Relaxed surfaces of Sc5Se4S (I4/m)

Miller indices refer to the conventional cell with roughly a = 8.6 Å, c = 5.4 Å. A slab's termination, or an adsorbate's site, needn't be the most stable one. Unless it was free, the lattice is the bulk crystal's, which may come from another functional.

A (310) slab with N added as an adsorbate (1 N, 3 S, 15 Sc and 12 Se atoms), relaxed in RPBE with the first 19 atoms held:
31
Lattice="5.4611 0 0 2.7306 13.7628 0 0 0 20.8947" pbc="T T F"
Se 2.731 2.773 6.208
Se 2.731 8.258 6.174
Se 5.461 11.013 6.223
Se 5.461 0.052 6.251
S 5.461 5.503 6.405
Sc 5.461 8.094 6.639
Sc 2.731 11.052 6.641
Sc 5.461 2.892 6.662
Sc 2.731 5.538 6.676
Sc 2.731 0.01 6.759
Sc 0 0 9.197
S 2.731 0 9.197
Sc 2.731 2.556 9.211
Se 5.461 2.797 9.21
Se 2.731 5.392 9.222
Sc 5.461 5.618 9.187
Se 5.461 8.371 9.173
Se 2.731 10.966 9.185
Sc 5.461 11.207 9.184
Sc 2.743 8.159 9.028
Sc 2.72 0.024 11.638
S 2.764 8.141 11.738
Sc 5.444 2.729 11.761
Sc 2.699 5.518 11.764
Se 5.342 11.093 11.948
Se 5.443 0.023 12.073
Se 2.714 2.745 12.162
Se 5.435 5.464 12.161
Sc 5.456 8.222 12.285
Sc 2.017 10.072 13.306
N 6.19 8.897 13.914

A (310) slab with N added as an adsorbate (1 N, 3 S, 15 Sc and 12 Se atoms), relaxed in RPBE with the first 19 atoms held:
31
Lattice="5.4611 0 0 2.7306 13.7628 0 0 0 20.8947" pbc="T T F"
Se 2.731 2.773 6.208
Se 2.731 8.258 6.174
Se 5.461 11.013 6.223
Se 5.461 0.052 6.251
S 5.461 5.503 6.405
Sc 5.461 8.094 6.639
Sc 2.731 11.052 6.641
Sc 5.461 2.892 6.662
Sc 2.731 5.538 6.676
Sc 2.731 0.01 6.759
Sc 0 0 9.197
S 2.731 0 9.197
Sc 2.731 2.556 9.211
Se 5.461 2.797 9.21
Se 2.731 5.392 9.222
Sc 5.461 5.618 9.187
Se 5.461 8.371 9.173
Se 2.731 10.966 9.185
Sc 5.461 11.207 9.184
Sc 2.742 8.156 9.178
Sc 5.458 13.749 11.638
Sc 5.393 2.667 11.75
Sc 2.798 11.066 11.728
Sc 5.763 8.153 11.829
Sc 2.525 5.789 11.872
S 3.023 8.466 11.857
Se 2.665 2.747 12.121
Se 5.259 5.391 12.095
Se 5.539 11.001 12.147
Se 2.73 13.753 12.167
N 1.935 7.473 12.862

A (310) slab (3 S, 15 Sc and 12 Se atoms), relaxed in RPBE with the first 19 atoms held:
30
Lattice="5.4611 0 0 2.7306 13.7628 0 0 0 20.8947" pbc="T T F"
Se 2.731 2.773 6.208
Se 2.731 8.258 6.174
Se 5.461 11.013 6.223
Se 5.461 0.052 6.251
S 5.461 5.503 6.405
Sc 5.461 8.094 6.639
Sc 2.731 11.052 6.641
Sc 5.461 2.892 6.662
Sc 2.731 5.538 6.676
Sc 2.731 0.01 6.759
Sc 0 0 9.197
S 2.731 0 9.197
Sc 2.731 2.556 9.211
Se 5.461 2.797 9.21
Se 2.731 5.392 9.222
Sc 5.461 5.618 9.187
Se 5.461 8.371 9.173
Se 2.731 10.966 9.185
Sc 5.461 11.207 9.184
Sc 2.73 8.14 9.209
Sc 5.46 13.757 11.634
Sc 5.463 8.209 11.722
Sc 2.733 10.862 11.736
Sc 5.459 2.694 11.756
Sc 2.732 5.678 11.759
S 2.73 8.265 11.988
Se 2.73 13.701 12.137
Se 2.73 2.754 12.154
Se 5.463 5.49 12.209
Se 5.462 10.982 12.167

A (001) slab with N added as an adsorbate (1 N, 3 S, 15 Sc and 12 Se atoms), relaxed in RPBE with the first 20 atoms held:
31
Lattice="8.7044 0 0 0 8.7044 0 0 0 20.3611" pbc="T T F"
Se 6.088 0.846 5.977
Se 0.846 2.617 5.977
Se 7.858 6.088 5.977
Se 2.617 7.858 5.977
S 4.352 4.352 6.132
Sc 3.528 1.887 6.377
Sc 6.817 3.528 6.377
Sc 1.887 5.176 6.377
Sc 5.176 6.817 6.377
Sc 0 0 6.492
S 0 0 8.931
Sc 6.3 0.834 8.931
Se 3.555 1.703 8.931
Sc 0.834 2.405 8.931
Se 7.002 3.555 8.931
Sc 4.352 4.352 8.931
Se 1.703 5.15 8.931
Sc 7.87 6.3 8.931
Se 5.15 7.002 8.931
Sc 2.405 7.87 8.931
Sc 8.661 0.008 11.379
Sc 3.506 1.78 11.468
Sc 7.01 3.466 11.489
S 4.45 4.238 11.533
Se 2.566 7.882 11.645
Se 6.078 0.861 11.884
Se 0.924 2.621 11.883
Se 7.817 6.088 11.958
Sc 4.976 6.667 12.554
Sc 2.326 5.336 12.716
N 3.706 6.01 13.789

A (001) slab with N added as an adsorbate (1 N, 3 S, 15 Sc and 12 Se atoms), relaxed in RPBE with the first 20 atoms held:
31
Lattice="8.7044 0 0 0 8.7044 0 0 0 20.3611" pbc="T T F"
Se 6.088 0.846 5.977
Se 0.846 2.617 5.977
Se 7.858 6.088 5.977
Se 2.617 7.858 5.977
S 4.352 4.352 6.132
Sc 3.528 1.887 6.377
Sc 6.817 3.528 6.377
Sc 1.887 5.176 6.377
Sc 5.176 6.817 6.377
Sc 0 0 6.492
S 0 0 8.931
Sc 6.3 0.834 8.931
Se 3.555 1.703 8.931
Sc 0.834 2.405 8.931
Se 7.002 3.555 8.931
Sc 4.352 4.352 8.931
Se 1.703 5.15 8.931
Sc 7.87 6.3 8.931
Se 5.15 7.002 8.931
Sc 2.405 7.87 8.931
Sc 8.653 0.048 11.358
Sc 3.542 1.794 11.461
Sc 6.926 3.418 11.472
S 4.484 4.121 11.622
Sc 2.059 5.253 11.633
Sc 5.024 6.722 11.628
Se 7.832 6.079 11.821
Se 2.499 8 11.789
Se 6.071 0.782 11.873
Se 0.89 2.649 11.863
N 3.802 5.473 12.66

A (001) slab (3 S, 15 Sc and 12 Se atoms), relaxed in RPBE with the first 20 atoms held:
30
Lattice="8.7044 0 0 0 8.7044 0 0 0 20.3611" pbc="T T F"
Se 6.088 0.846 5.977
Se 0.846 2.617 5.977
Se 7.858 6.088 5.977
Se 2.617 7.858 5.977
S 4.352 4.352 6.132
Sc 3.528 1.887 6.377
Sc 6.817 3.528 6.377
Sc 1.887 5.176 6.377
Sc 5.176 6.817 6.377
Sc 0 0 6.492
S 0 0 8.931
Sc 6.3 0.834 8.931
Se 3.555 1.703 8.931
Sc 0.834 2.405 8.931
Se 7.002 3.555 8.931
Sc 4.352 4.352 8.931
Se 1.703 5.15 8.931
Sc 7.87 6.3 8.931
Se 5.15 7.002 8.931
Sc 2.405 7.87 8.931
Sc 0.003 0 11.37
Sc 3.533 1.888 11.483
Sc 6.822 3.529 11.483
Sc 1.886 5.176 11.483
Sc 5.179 6.82 11.483
S 4.356 4.353 11.731
Se 6.093 0.849 11.884
Se 0.852 2.616 11.884
Se 7.857 6.09 11.883
Se 2.619 7.855 11.883
